Relaxed point defects in Zr9C4O2 (P-3c1)

Each is one defect in a periodic cell, named by the atoms that it adds and removes. Nearby atoms may have rearranged, and its site needn't be the most stable one. Unless it was free, the lattice is the bulk crystal's, which may come from another functional.

One interstitial He atom (C24HeO12Zr54, net moment 6.4 μB), relaxed in r2SCAN with the lattice free:
91
Lattice="-8.5905 -4.9578 0.003 8.5925 -4.9612 -0.0023 -0.0049 -0.001 15.9707" pbc="T T T"
C -2.856 -8.265 0.064
C -5.725 -3.313 0.118
C 0.004 -3.316 0.083
Zr 3.936 -6.55 1.22
Zr 0.9 -8.238 1.294
Zr -1.858 -6.612 1.308
Zr -4.777 -5.03 1.314
Zr 0.93 -5.017 1.318
Zr 6.666 -4.997 1.296
Zr -1.935 -3.261 1.32
Zr 3.804 -3.269 1.306
Zr 1.009 -1.674 1.32
O -2.856 -4.973 2.619
O 2.871 -5.01 2.646
O -0.013 -0.018 2.632
He 3.214 -7.521 2.815
C -0.023 -6.616 2.764
C 5.708 -6.598 2.767
C 2.86 -1.68 2.777
Zr -0.93 -8.314 3.978
Zr -3.796 -6.589 3.977
Zr -6.722 -4.997 3.997
Zr -0.971 -4.925 3.994
Zr 4.722 -4.942 3.994
Zr -3.73 -3.355 4.029
Zr 1.921 -3.35 4.004
Zr -0.959 -1.635 3.999
Zr 1.817 -6.564 4.062
C -2.859 -8.261 5.202
C -5.711 -3.309 5.18
C 0.009 -3.284 5.225
O -2.85 -4.977 5.354
O 8.579 -4.961 5.362
O 2.878 -4.937 5.378
Zr 1.019 -8.261 6.657
Zr -1.913 -6.658 6.664
Zr 3.802 -6.66 6.658
Zr -4.791 -4.912 6.671
Zr 0.942 -4.903 6.676
Zr 6.66 -4.912 6.667
Zr -1.849 -3.306 6.672
Zr 3.879 -3.298 6.673
Zr 0.935 -1.682 6.668
C -5.716 -6.605 7.906
C 0.01 -6.609 7.906
C 5.734 -6.607 7.899
C -2.85 -8.257 8.063
C -5.718 -3.299 8.061
C 0.006 -3.297 8.071
Zr -0.919 -8.216 9.298
Zr -3.859 -6.607 9.301
Zr 1.865 -6.612 9.299
Zr -6.649 -4.994 9.298
Zr -0.922 -4.998 9.3
Zr 4.802 -4.994 9.293
Zr -3.788 -3.253 9.3
Zr 1.942 -3.254 9.3
Zr -1.002 -1.647 9.302
O 0.009 -9.912 10.613
O -2.857 -4.953 10.614
O 2.87 -4.955 10.609
C -5.722 -6.598 10.762
C 0.006 -6.601 10.762
C 5.73 -6.599 10.756
Zr 0.938 -8.289 11.975
Zr -1.92 -6.577 11.974
Zr 3.803 -6.586 11.967
Zr 0.996 -4.953 11.975
Zr 6.724 -4.951 11.966
Zr -4.733 -4.949 11.976
Zr -1.926 -3.323 11.973
Zr 3.801 -3.328 11.968
Zr 0.94 -1.622 11.974
C -2.863 -8.255 13.183
C 2.86 -8.265 13.199
C 0.001 -3.306 13.191
O -8.583 -4.956 13.341
O -2.861 -4.956 13.339
O 2.869 -4.959 13.332
Zr -1.003 -8.263 14.645
Zr 4.813 -4.911 14.626
Zr -3.869 -3.308 14.646
Zr -3.798 -6.653 14.655
Zr 1.945 -6.66 14.655
Zr -6.651 -4.914 14.659
Zr -0.925 -4.919 14.654
Zr 1.86 -3.315 14.651
Zr -0.915 -1.693 14.652
C 0.003 -6.611 15.877
C -2.838 -1.658 15.86
C 2.854 -1.663 15.889
